Relaxed structures: amorphous Al0.9Ho0.1O0.91N0.39 on GaN

The learned potential PET-MAD made the insulator by melting and quenching. DFT then relaxed each cell, the stacks only partly.

A periodic stack with two interfaces, and hydrogen caps where the channel is cut (Al54Ga120H18Ho6N146O60), relaxed in r2SCAN:
404
Lattice="9.5674 5.5237 0 -9.5674 5.5237 0 0 0 47.8712" pbc="T T T"
Ga 0.001 0.002 0.025
Ga 1.668 2.722 0.007
Ga -3.236 5.474 0.072
Ga 1.578 8.285 0.083
Ga -0.001 5.513 0.187
Ga 6.383 5.468 0.241
N -3.16 1.827 0.515
N -4.828 4.52 0.619
N 4.759 4.569 0.563
N 3.201 7.33 0.607
N -1.589 10.076 0.62
N 1.582 10.121 0.647
N 0.017 1.838 0.663
N -1.611 4.554 0.651
N 1.613 4.567 0.677
N -6.34 7.298 0.668
N -3.171 7.304 0.709
N 0.01 7.357 0.728
Ga 0.007 1.848 2.591
Ga -3.186 1.862 2.575
Ga -7.964 4.61 2.584
Ga -4.803 4.596 2.564
Ga -1.602 4.596 2.603
Ga 1.606 4.593 2.602
Ga 4.758 4.585 2.575
Ga -6.371 7.349 2.576
Ga -3.19 7.36 2.606
Ga -0.001 7.372 2.633
Ga 3.193 7.358 2.564
Ga -1.578 10.11 2.606
N 0 0 3.237
N -4.784 2.762 3.237
N -1.595 2.762 3.237
N 1.595 2.762 3.237
N 4.784 2.762 3.237
N -6.378 5.524 3.237
N -3.189 5.524 3.237
N 0 5.524 3.237
N 3.189 5.524 3.237
N 6.378 5.524 3.237
N -1.595 8.286 3.237
N 1.595 8.286 3.237
Ga 0 0 5.194
Ga -4.784 2.762 5.194
Ga -1.595 2.762 5.194
Ga 1.595 2.762 5.194
Ga 4.784 2.762 5.194
Ga -6.378 5.524 5.194
Ga -3.189 5.524 5.194
Ga 0 5.524 5.194
Ga 3.189 5.524 5.194
Ga 6.378 5.524 5.194
Ga -1.595 8.286 5.194
Ga 1.595 8.286 5.194
N -3.189 1.841 5.835
N 0 1.841 5.835
N 3.189 1.841 5.835
N -7.973 4.603 5.835
N -4.784 4.603 5.835
N -1.595 4.603 5.835
N 1.595 4.603 5.835
N 4.784 4.603 5.835
N 7.973 4.603 5.835
N -3.189 7.365 5.835
N 0 7.365 5.835
N 3.189 7.365 5.835
Ga -3.189 1.841 7.792
Ga 0 1.841 7.792
Ga 3.189 1.841 7.792
Ga -7.973 4.603 7.792
Ga -4.784 4.603 7.792
Ga -1.595 4.603 7.792
Ga 1.595 4.603 7.792
Ga 4.784 4.603 7.792
Ga 7.973 4.603 7.792
Ga -3.189 7.365 7.792
Ga 0 7.365 7.792
Ga 3.189 7.365 7.792
N 0 0 8.432
N -4.784 2.762 8.432
N -1.595 2.762 8.432
N 1.595 2.762 8.432
N 4.784 2.762 8.432
N -6.378 5.524 8.432
N -3.189 5.524 8.432
N 0 5.524 8.432
N 3.189 5.524 8.432
N 6.378 5.524 8.432
N -1.595 8.286 8.432
N 1.595 8.286 8.432
Ga 0 0 10.389
Ga -4.784 2.762 10.389
Ga -1.595 2.762 10.389
Ga 1.595 2.762 10.389
Ga 4.784 2.762 10.389
Ga -6.378 5.524 10.389
Ga -3.189 5.524 10.389
Ga 0 5.524 10.389
Ga 3.189 5.524 10.389
Ga 6.378 5.524 10.389
Ga -1.595 8.286 10.389
Ga 1.595 8.286 10.389
N -3.189 1.841 11.029
N 0 1.841 11.029
N 3.189 1.841 11.029
N -7.973 4.603 11.029
N -4.784 4.603 11.029
N -1.595 4.603 11.029
N 1.595 4.603 11.029
N 4.784 4.603 11.029
N 7.973 4.603 11.029
N -3.189 7.365 11.029
N 0 7.365 11.029
N 3.189 7.365 11.029
H -3.189 1.841 12.049
H 0 1.841 12.049
H 3.189 1.841 12.049
H -7.973 4.603 12.049
H -1.595 4.603 12.049
H 4.784 4.603 12.049
H -3.189 7.365 12.049
H 0 7.365 12.049
H 3.189 7.365 12.049
H -3.189 1.841 16.009
H 0 1.841 16.009
H 3.189 1.841 16.009
H -7.973 4.603 16.009
H -1.595 4.603 16.009
H 4.784 4.603 16.009
H -3.189 7.365 16.009
H 0 7.365 16.009
H 3.189 7.365 16.009
N -3.189 1.841 17.029
N 0 1.841 17.029
N 3.189 1.841 17.029
N -7.973 4.603 17.029
N -4.784 4.603 17.029
N -1.595 4.603 17.029
N 1.595 4.603 17.029
N 4.784 4.603 17.029
N 7.973 4.603 17.029
N -3.189 7.365 17.029
N 0 7.365 17.029
N 3.189 7.365 17.029
Ga 0 0 17.669
Ga -4.784 2.762 17.669
Ga -1.595 2.762 17.669
Ga 1.595 2.762 17.669
Ga 4.784 2.762 17.669
Ga -6.378 5.524 17.669
Ga -3.189 5.524 17.669
Ga 0 5.524 17.669
Ga 3.189 5.524 17.669
Ga 6.378 5.524 17.669
Ga -1.595 8.286 17.669
Ga 1.595 8.286 17.669
N 0 0 19.626
N -4.784 2.762 19.626
N -1.595 2.762 19.626
N 1.595 2.762 19.626
N 4.784 2.762 19.626
N -6.378 5.524 19.626
N -3.189 5.524 19.626
N 0 5.524 19.626
N 3.189 5.524 19.626
N 6.378 5.524 19.626
N -1.595 8.286 19.626
N 1.595 8.286 19.626
Ga -3.189 1.841 20.266
Ga 0 1.841 20.266
Ga 3.189 1.841 20.266
Ga -7.973 4.603 20.266
Ga -4.784 4.603 20.266
Ga -1.595 4.603 20.266
Ga 1.595 4.603 20.266
Ga 4.784 4.603 20.266
Ga 7.973 4.603 20.266
Ga -3.189 7.365 20.266
Ga 0 7.365 20.266
Ga 3.189 7.365 20.266
N -3.189 1.841 22.223
N 0 1.841 22.223
N 3.189 1.841 22.223
N -7.973 4.603 22.223
N -4.784 4.603 22.223
N -1.595 4.603 22.223
N 1.595 4.603 22.223
N 4.784 4.603 22.223
N 7.973 4.603 22.223
N -3.189 7.365 22.223
N 0 7.365 22.223
N 3.189 7.365 22.223
Ga 0 0 22.863
Ga -4.784 2.762 22.863
Ga -1.595 2.762 22.863
Ga 1.595 2.762 22.863
Ga 4.784 2.762 22.863
Ga -6.378 5.524 22.863
Ga -3.189 5.524 22.863
Ga 0 5.524 22.863
Ga 3.189 5.524 22.863
Ga 6.378 5.524 22.863
Ga -1.595 8.286 22.863
Ga 1.595 8.286 22.863
N 0 0 24.82
N -4.784 2.762 24.82
N -1.595 2.762 24.82
N 1.595 2.762 24.82
N 4.784 2.762 24.82
N -6.378 5.524 24.82
N -3.189 5.524 24.82
N 0 5.524 24.82
N 3.189 5.524 24.82
N 6.378 5.524 24.82
N -1.595 8.286 24.82
N 1.595 8.286 24.82
Ga 3.171 1.839 25.437
Ga -3.166 7.364 25.435
Ga -3.19 1.843 25.464
Ga -0.004 1.834 25.459
Ga -4.779 4.6 25.474
Ga -1.594 4.608 25.498
Ga 1.577 4.62 25.474
Ga 4.783 4.634 25.454
Ga 7.982 4.611 25.466
Ga 0.006 7.364 25.476
Ga 3.188 7.377 25.459
Ga 1.586 10.129 25.462
N -3.195 1.85 27.402
N 0.005 1.861 27.392
N 3.174 1.9 27.435
N -7.964 4.646 27.38
N -4.772 4.616 27.425
N 1.53 4.676 27.416
N 7.998 4.651 27.383
N -3.161 7.43 27.408
N 0.005 7.395 27.408
N 3.202 7.4 27.396
N -1.637 4.629 27.466
N 4.761 4.663 27.467
Ga 4.795 2.804 27.765
Ga -4.77 2.764 28.039
Ga -1.598 2.76 28.018
Ga 1.547 2.842 28.017
Ga -6.364 5.545 28.033
Ga 3.123 5.578 28.041
Ga -1.548 8.362 28.042
Ga 0.028 0.027 28.109
Ga -3.23 5.585 28.121
Ga 6.419 5.551 28.114
Ga 1.608 8.337 28.06
Ga -0.097 5.598 28.188
O 1.179 3.113 29.828
O -6.408 5.544 29.831
O -1.601 2.461 29.861
O 6.654 5.415 29.886
O 2.772 5.737 29.876
O -3.372 5.958 29.884
O 4.83 7.953 29.933
O -1.196 8.583 29.871
N 0.137 0.085 30.046
N 1.721 8.405 29.957
N -0.241 5.787 30.131
Al 0.009 1.903 30.598
Al -7.803 4.717 30.564
Al 8.078 4.696 30.611
Al 1.34 4.771 30.622
Al 3.198 7.39 30.589
Al 0.117 7.612 30.634
Al -3.119 2.513 30.862
Al -2.058 5.58 31.033
Ho -5.029 5.409 31.745
N -2.947 4.126 31.778
O -7.131 4.784 32.157
O -2.142 6.937 32.211
O 0.165 2.109 32.251
O 3.21 7.428 32.309
O -1.727 10.002 32.306
N 1.634 4.788 32.365
O 6.582 7.083 32.351
O 0.4 7.825 32.365
O 5.199 4.222 33.045
Al 6.594 5.449 33.078
Al 1.695 6.479 33.149
Al -3.553 8.057 33.15
Al -2.599 3.171 33.322
N -4.886 6.865 33.302
Al 0.771 3.322 33.351
Al 3.3 4.363 33.549
Al -0.967 7.321 33.524
Ho 1.363 9.975 34.021
O -0.98 3.637 34.081
Al 3.849 7.569 34.063
O -4.19 2.972 34.243
N 2.304 3.039 34.295
N 3.13 5.939 34.409
O 0.324 6.487 34.366
N -2.343 8.023 34.623
O 7.159 5.76 34.714
Al -6.136 7.216 34.678
O 2.49 8.403 34.833
O -7.117 5.789 35.131
O -2.987 5.027 35.335
Al -1.913 9.654 35.449
Al -1.353 4.279 35.743
Al -3.43 6.726 35.66
O -0.128 9.718 35.668
Al -3.907 3.485 35.991
Ho 1.72 6.417 36.058
N -5.108 7.257 36.284
N -2.251 2.801 36.515
Al 6.638 6.468 36.489
O 4.913 7.197 36.563
O 6.547 4.645 36.718
N -0.281 5.374 36.788
O -5.144 4.046 37.154
Ho -6.508 5.684 37.218
O -2.85 6.713 37.412
Al 0.489 9.461 37.37
Al -1.151 6.842 37.744
Al 3.773 8.009 37.722
N 1.862 8.193 37.843
O -1.046 8.703 37.849
Al -4.362 7.61 37.976
O -8.636 5.55 38.079
Al -1.934 2.719 38.318
Al 7.112 4.41 38.365
Al 0.474 4.789 38.395
N 7.62 6.296 38.44
O 2.218 5.207 38.576
N -0.168 3.065 38.944
Al -0.206 1.013 39.026
N -5.362 6.378 39.102
N -3.709 8.875 39.099
O -3.161 3.697 39.25
N -0.242 6.348 39.258
O 4.301 7.183 39.257
Al 1.015 7.743 39.583
Al -4.094 5.201 39.845
Al 3.2 5.873 39.877
Al -4.141 2.597 40.291
O 0.235 9.132 40.292
Al -6.331 6.993 40.528
Al 0.303 3.071 40.735
Al -1.161 5.989 40.734
Al -3.499 8.102 40.698
O -0.002 1.263 40.863
O -5.066 4.016 40.851
O 2.169 7.025 40.868
O 2.076 2.883 40.969
N -2.973 6.219 40.966
O 3.937 4.976 41.227
O 6.34 7.255 41.417
O -0.289 4.577 41.542
O -5.082 7.83 41.479
O -7.07 5.771 41.595
O -2.49 9.303 41.586
Al -0.756 8.896 41.704
O -0.592 7.133 41.982
Al 3.354 3.517 42.054
Al -8.78 5.903 42.174
Al -5.885 4.602 42.318
Ho 5.808 5.546 42.298
Al 2.494 7.38 42.605
Al -3.23 6.09 42.875
O -0.051 10.015 42.86
Al -0.141 5.7 43.046
O 2.534 9.056 43.103
O 4.012 6.786 43.265
N -4.658 5.146 43.505
O 1.247 6.704 43.708
O -3.32 7.748 43.733
O 0.905 1.152 43.773
N 3.456 3.291 43.861
N -1.754 5.642 44.004
O 0.57 4.262 44.117
Al 5.201 3.436 44.558
O 5.606 5.2 44.643
Ho 1.201 9.933 44.729
Al 2.176 4.061 44.917
Al 4.362 6.503 44.946
Al -0.934 4.504 45.144
Al -4.797 4.528 45.195
Al -2.745 6.898 45.247
Al 0.319 1.791 45.303
Al -6.207 7.195 45.268
Al 1.309 6.616 45.472
N -6.383 5.374 45.818
N 2.885 5.649 45.829
O 4.744 8.169 45.818
O -1.074 2.882 45.913
N 1.842 2.593 46.011
N -4.58 7.838 45.987
O -0.008 0.215 46.079
O -3.315 5.263 46.099
O -1.634 7.946 46.08
O 1.396 8.232 46.109
O 0.033 5.596 46.221
Ga -6.404 5.484 47.73
Ga 3.132 5.494 47.748
Ga 4.756 8.242 47.749
Ga -1.513 2.753 47.8
Ga -4.74 8.174 47.797
Ga -1.592 8.19 47.843

A periodic stack with two interfaces, and hydrogen caps where the channel is cut (Al54Ga120H18Ho6N146O60), relaxed in r2SCAN:
404
Lattice="9.5674 5.5237 0 -9.5674 5.5237 0 0 0 48.0664" pbc="T T T"
Ga -9.528 5.507 0.05
Ga -6.348 5.562 0.01
Ga -1.549 2.787 0.056
Ga 1.706 2.794 0.066
Ga -3.127 5.527 0.15
Ga 3.297 5.609 0.132
Ga 6.399 5.566 0.052
Ga 1.609 8.3 0.062
N -3.167 1.881 0.646
N 0.077 1.861 0.597
N 7.982 4.617 0.645
N 1.665 4.651 0.623
N -0.006 7.354 0.58
N -7.922 4.628 0.68
N -4.761 4.637 0.653
N -1.5 4.623 0.67
N 4.831 4.608 0.691
N -6.308 7.382 0.675
N -3.14 7.378 0.677
N 3.244 7.446 0.659
Ga -3.194 1.847 2.593
Ga 0.01 1.842 2.589
Ga -7.963 4.608 2.611
Ga -4.788 4.601 2.599
Ga -1.573 4.609 2.607
Ga 1.595 4.615 2.591
Ga 4.792 4.596 2.62
Ga -6.363 7.364 2.61
Ga -3.181 7.375 2.606
Ga -0.011 7.357 2.556
Ga 3.199 7.386 2.606
Ga -1.598 10.122 2.593
N 0 0 3.237
N -4.784 2.762 3.237
N -1.595 2.762 3.237
N 1.595 2.762 3.237
N 4.784 2.762 3.237
N -6.378 5.524 3.237
N -3.189 5.524 3.237
N 0 5.524 3.237
N 3.189 5.524 3.237
N 6.378 5.524 3.237
N -1.595 8.286 3.237
N 1.595 8.286 3.237
Ga 0 0 5.194
Ga -4.784 2.762 5.194
Ga -1.595 2.762 5.194
Ga 1.595 2.762 5.194
Ga 4.784 2.762 5.194
Ga -6.378 5.524 5.194
Ga -3.189 5.524 5.194
Ga 0 5.524 5.194
Ga 3.189 5.524 5.194
Ga 6.378 5.524 5.194
Ga -1.595 8.286 5.194
Ga 1.595 8.286 5.194
N -3.189 1.841 5.835
N 0 1.841 5.835
N 3.189 1.841 5.835
N -7.973 4.603 5.835
N -4.784 4.603 5.835
N -1.595 4.603 5.835
N 1.595 4.603 5.835
N 4.784 4.603 5.835
N 7.973 4.603 5.835
N -3.189 7.365 5.835
N 0 7.365 5.835
N 3.189 7.365 5.835
Ga -3.189 1.841 7.792
Ga 0 1.841 7.792
Ga 3.189 1.841 7.792
Ga -7.973 4.603 7.792
Ga -4.784 4.603 7.792
Ga -1.595 4.603 7.792
Ga 1.595 4.603 7.792
Ga 4.784 4.603 7.792
Ga 7.973 4.603 7.792
Ga -3.189 7.365 7.792
Ga 0 7.365 7.792
Ga 3.189 7.365 7.792
N 0 0 8.432
N -4.784 2.762 8.432
N -1.595 2.762 8.432
N 1.595 2.762 8.432
N 4.784 2.762 8.432
N -6.378 5.524 8.432
N -3.189 5.524 8.432
N 0 5.524 8.432
N 3.189 5.524 8.432
N 6.378 5.524 8.432
N -1.595 8.286 8.432
N 1.595 8.286 8.432
Ga 0 0 10.389
Ga -4.784 2.762 10.389
Ga -1.595 2.762 10.389
Ga 1.595 2.762 10.389
Ga 4.784 2.762 10.389
Ga -6.378 5.524 10.389
Ga -3.189 5.524 10.389
Ga 0 5.524 10.389
Ga 3.189 5.524 10.389
Ga 6.378 5.524 10.389
Ga -1.595 8.286 10.389
Ga 1.595 8.286 10.389
N -3.189 1.841 11.029
N 0 1.841 11.029
N 3.189 1.841 11.029
N -7.973 4.603 11.029
N -4.784 4.603 11.029
N -1.595 4.603 11.029
N 1.595 4.603 11.029
N 4.784 4.603 11.029
N 7.973 4.603 11.029
N -3.189 7.365 11.029
N 0 7.365 11.029
N 3.189 7.365 11.029
H -3.189 1.841 12.049
H 0 1.841 12.049
H 3.189 1.841 12.049
H -7.973 4.603 12.049
H -1.595 4.603 12.049
H 4.784 4.603 12.049
H -3.189 7.365 12.049
H 0 7.365 12.049
H 3.189 7.365 12.049
H -3.189 1.841 16.009
H 0 1.841 16.009
H 3.189 1.841 16.009
H -7.973 4.603 16.009
H -1.595 4.603 16.009
H 4.784 4.603 16.009
H -3.189 7.365 16.009
H 0 7.365 16.009
H 3.189 7.365 16.009
N -3.189 1.841 17.029
N 0 1.841 17.029
N 3.189 1.841 17.029
N -7.973 4.603 17.029
N -4.784 4.603 17.029
N -1.595 4.603 17.029
N 1.595 4.603 17.029
N 4.784 4.603 17.029
N 7.973 4.603 17.029
N -3.189 7.365 17.029
N 0 7.365 17.029
N 3.189 7.365 17.029
Ga 0 0 17.669
Ga -4.784 2.762 17.669
Ga -1.595 2.762 17.669
Ga 1.595 2.762 17.669
Ga 4.784 2.762 17.669
Ga -6.378 5.524 17.669
Ga -3.189 5.524 17.669
Ga 0 5.524 17.669
Ga 3.189 5.524 17.669
Ga 6.378 5.524 17.669
Ga -1.595 8.286 17.669
Ga 1.595 8.286 17.669
N 0 0 19.626
N -4.784 2.762 19.626
N -1.595 2.762 19.626
N 1.595 2.762 19.626
N 4.784 2.762 19.626
N -6.378 5.524 19.626
N -3.189 5.524 19.626
N 0 5.524 19.626
N 3.189 5.524 19.626
N 6.378 5.524 19.626
N -1.595 8.286 19.626
N 1.595 8.286 19.626
Ga -3.189 1.841 20.266
Ga 0 1.841 20.266
Ga 3.189 1.841 20.266
Ga -7.973 4.603 20.266
Ga -4.784 4.603 20.266
Ga -1.595 4.603 20.266
Ga 1.595 4.603 20.266
Ga 4.784 4.603 20.266
Ga 7.973 4.603 20.266
Ga -3.189 7.365 20.266
Ga 0 7.365 20.266
Ga 3.189 7.365 20.266
N -3.189 1.841 22.223
N 0 1.841 22.223
N 3.189 1.841 22.223
N -7.973 4.603 22.223
N -4.784 4.603 22.223
N -1.595 4.603 22.223
N 1.595 4.603 22.223
N 4.784 4.603 22.223
N 7.973 4.603 22.223
N -3.189 7.365 22.223
N 0 7.365 22.223
N 3.189 7.365 22.223
Ga 0 0 22.863
Ga -4.784 2.762 22.863
Ga -1.595 2.762 22.863
Ga 1.595 2.762 22.863
Ga 4.784 2.762 22.863
Ga -6.378 5.524 22.863
Ga -3.189 5.524 22.863
Ga 0 5.524 22.863
Ga 3.189 5.524 22.863
Ga 6.378 5.524 22.863
Ga -1.595 8.286 22.863
Ga 1.595 8.286 22.863
N 0 0 24.82
N -4.784 2.762 24.82
N -1.595 2.762 24.82
N 1.595 2.762 24.82
N 4.784 2.762 24.82
N -6.378 5.524 24.82
N -3.189 5.524 24.82
N 0 5.524 24.82
N 3.189 5.524 24.82
N 6.378 5.524 24.82
N -1.595 8.286 24.82
N 1.595 8.286 24.82
Ga 3.179 1.836 25.43
Ga -1.584 4.599 25.442
Ga 1.579 4.596 25.436
Ga -3.191 7.365 25.434
Ga -0.007 1.836 25.455
Ga -4.793 4.583 25.504
Ga 4.777 4.604 25.472
Ga 7.977 4.608 25.454
Ga 0 7.355 25.499
Ga 3.185 7.385 25.469
Ga 6.366 7.364 25.465
Ga 1.577 10.127 25.482
N 1.531 4.57 27.345
N -6.424 7.323 27.346
N -0.058 1.823 27.373
N -1.602 4.582 27.358
N 7.939 4.586 27.387
N -3.229 7.345 27.367
N 6.302 7.319 27.401
N 3.13 7.406 27.416
N 1.517 10.119 27.423
N -4.821 4.522 27.542
N 4.715 4.589 27.473
N -0.041 7.324 27.501
Ga -1.66 2.741 28.006
Ga 1.547 2.73 28.005
Ga -6.444 5.5 28.026
Ga -3.187 5.482 27.957
Ga 3.073 5.545 27.954
Ga 6.348 5.484 28.039
Ga -4.852 8.233 27.966
Ga -1.647 8.283 28.007
Ga -0.023 5.46 28.115
Ga 9.483 5.55 28.113
Ga 1.532 8.289 28.128
Ga 4.731 8.147 28.198
O 2.433 5.885 29.643
O -2.778 5.68 29.759
O -4.872 7.758 29.782
O -2.054 8.504 29.837
N 1.574 2.725 29.888
N -1.772 2.773 29.878
O 6.58 5.543 29.891
O -6.755 5.677 29.864
O 1.359 8.717 29.943
O -0.042 5.098 29.996
N -0.219 0.134 30.068
O 4.78 7.423 30.08
Al -3.26 7.274 30.396
Al 3.098 1.815 30.585
Al -0.105 2.033 30.584
Al -1.636 4.515 30.621
Al 1.602 4.469 30.613
Al -8.181 4.906 30.603
Al 6.494 7.179 30.631
Al 7.845 4.564 30.7
Al 3.485 6.318 31.039
Al 1.179 8.156 31.645
N 2.992 4.705 31.788
O -0.139 2.853 32.093
O -3.248 7.098 32.065
O 2.846 7.621 32.06
O -2.2 4.441 32.235
O 7.01 6.958 32.29
O 7.346 4.326 32.384
N -6.455 7.202 32.356
N 1.367 10.046 32.371
N -0.316 7.845 32.525
Al 3.313 3.382 32.989
Al -2.058 8.042 32.971
Al -1.649 2.864 33.089
Al -7.156 5.81 33.267
Ho -3.597 5.483 33.637
Al 7.463 5.63 33.704
Al 3.229 8.352 33.662
Al 0.305 9.136 33.717
O -5.78 4.571 33.796
O -3.002 3.39 34.275
O -1.049 1.564 34.4
N 4.191 3.684 34.475
O 1.661 8.408 34.543
N -2.682 7.482 34.609
O 6.112 5.887 34.77
N -0.922 9.954 34.847
N 3.962 7.219 34.915
N -7.693 6.179 35.035
Al 4.424 5.361 35.129
Al 5.8 7.623 35.233
Al 0.044 0.392 35.433
Al -4.408 7.974 35.385
N 0.723 3.603 35.64
Al -6.208 5.216 35.659
O -4.685 6.154 35.662
Al -1.915 8.63 35.86
Al 2.465 7.839 36.017
Al -0.941 2.803 36.144
Al 1.716 2.199 36.276
O -2.751 2.336 36.643
Al 0.362 5.04 36.63
N -6.356 3.819 36.712
O 4.051 5.237 36.866
N -3.596 8.674 36.908
N -0.01 1.33 37.014
N 1.464 6.543 37.025
O -1.116 7.653 37.096
O 3.211 2.393 37.155
N -1.326 4.491 37.215
Ho -2.949 6.121 37.294
Al 4.167 3.712 37.8
Al 2.935 6.013 38.005
Al -2.509 3.336 38.124
Al 0.285 7.521 38.162
Al -5.694 3.559 38.32
O 0.941 9.044 38.527
Al -0.755 0.781 38.6
Al -2.921 8.937 38.592
N -3.969 4.268 38.711
O 3.893 7.321 38.671
O 2.763 4.558 38.972
O 7.807 4.703 38.987
O -1.989 1.97 39.138
O -2.824 7.23 39.129
O 5.194 4.186 39.313
O 0.075 6.544 39.611
Ho 5.721 6.499 39.82
O -6.408 4.383 39.889
Al 1.374 9.984 39.868
O 0.215 0.302 40.002
Al -4.655 4.431 40.436
Al 3.232 4.5 40.671
Al -2.56 6.79 40.764
Al -1.19 10.144 40.772
Al 0.333 5.795 41.092
O 3.89 6.05 41.233
O -4.371 2.874 41.302
O 0.421 9.305 41.293
O -2.334 8.435 41.375
O 1.521 4.458 41.474
N 6.845 5.471 41.512
N -4.14 5.868 41.457
O -1.471 5.565 41.731
N 4.04 3.253 41.884
Al 5.864 3.904 41.945
Al 4.122 7.419 42.282
O 0.619 6.75 42.605
Al -5.023 7.106 42.641
Al 1.066 8.429 42.647
Al -2.979 5.351 42.837
Al 2.312 3.379 42.905
O 2.852 8.434 42.998
Al 6.599 5.976 43.207
O 0.616 2.965 43.524
O 5.04 6.789 43.736
O 6.088 4.301 43.767
Ho -0.042 4.974 43.777
O -6.508 7.275 43.781
N -3.669 6.699 43.868
O -2.277 4.207 43.99
O 2.309 4.758 44.045
O 0.705 9.396 44.075
O 7.853 6.491 44.174
Ho -6.706 3.888 44.983
Ho -0.139 1.695 45.061
Al 6.243 3.95 45.448
Al 4.833 6.642 45.492
Al -3.135 6.977 45.524
Al -6.103 7.396 45.494
Al -2.95 3.767 45.554
Al -0.108 9.208 45.588
Al 2.13 4.712 45.72
N -4.636 2.908 46.029
N -1.782 8.41 46.008
O 0.47 5.265 46.088
O -6.397 5.764 46.195
N -4.535 8.159 46.153
O -1.573 2.902 46.293
O 2.129 2.949 46.259
O 6.056 5.532 46.26
O 3.402 5.791 46.311
O 1.428 8.478 46.312
O 0 10.85 46.294
O -2.968 5.418 46.367
Ga 0.059 5.517 47.928
Ga -4.74 2.842 47.965
Ga -4.716 8.301 48.049
Ga -1.608 8.303 47.973
